Relaxed surfaces of BaPbOTe (Pnma)

Miller indices refer to the conventional cell with roughly a = 7.9 Å, b = 4.6 Å, c = 13.1 Å. A slab's termination, or an adsorbate's site, needn't be the most stable one. Unless it was free, the lattice is the bulk crystal's, which may come from another functional.

A (001) slab with H2O added as an adsorbate (Ba8H2O9Pb8Te8), relaxed in r2SCAN with the first 24 atoms held:
35
Lattice="-9.234 0 0 -4.617 -8.0968 0 0 0 28.3248" pbc="T T F"
Pb -12.697 -6.952 6.804
Pb -8.08 -6.952 6.804
Te -10.388 -5.263 7.95
Te -5.771 -5.263 7.95
O -8.08 -0.28 8.463
O -3.463 -0.28 8.463
Ba -5.771 -1.477 8.991
Ba -1.154 -1.477 8.991
Ba -12.697 -6.712 10.494
Ba -8.08 -6.712 10.494
O -10.388 -7.914 10.949
O -5.771 -7.914 10.949
Te -8.08 -2.925 11.613
Te -3.463 -2.925 11.613
Pb -5.771 -0.848 12.828
Pb -1.154 -0.848 12.828
Pb -10.388 -4.896 12.997
Pb -5.771 -4.896 12.997
Te -12.697 -6.973 14.212
Te -8.08 -6.973 14.212
O -10.388 -3.866 14.875
O -5.771 -3.866 14.875
Ba -8.08 -2.664 15.331
Ba -3.463 -2.664 15.331
Ba -5.771 -5.553 16.81
Ba -10.389 -5.547 16.852
O -8.054 -4.345 17.323
O -3.489 -4.345 17.324
Te -1.153 -1.275 17.927
Te -5.769 -1.301 17.977
Pb -8.108 -3.024 19.043
Pb -3.432 -3.018 19.04
H -10.406 -7.245 19.464
O -10.401 -6.273 19.593
H -10.515 -6.132 20.536
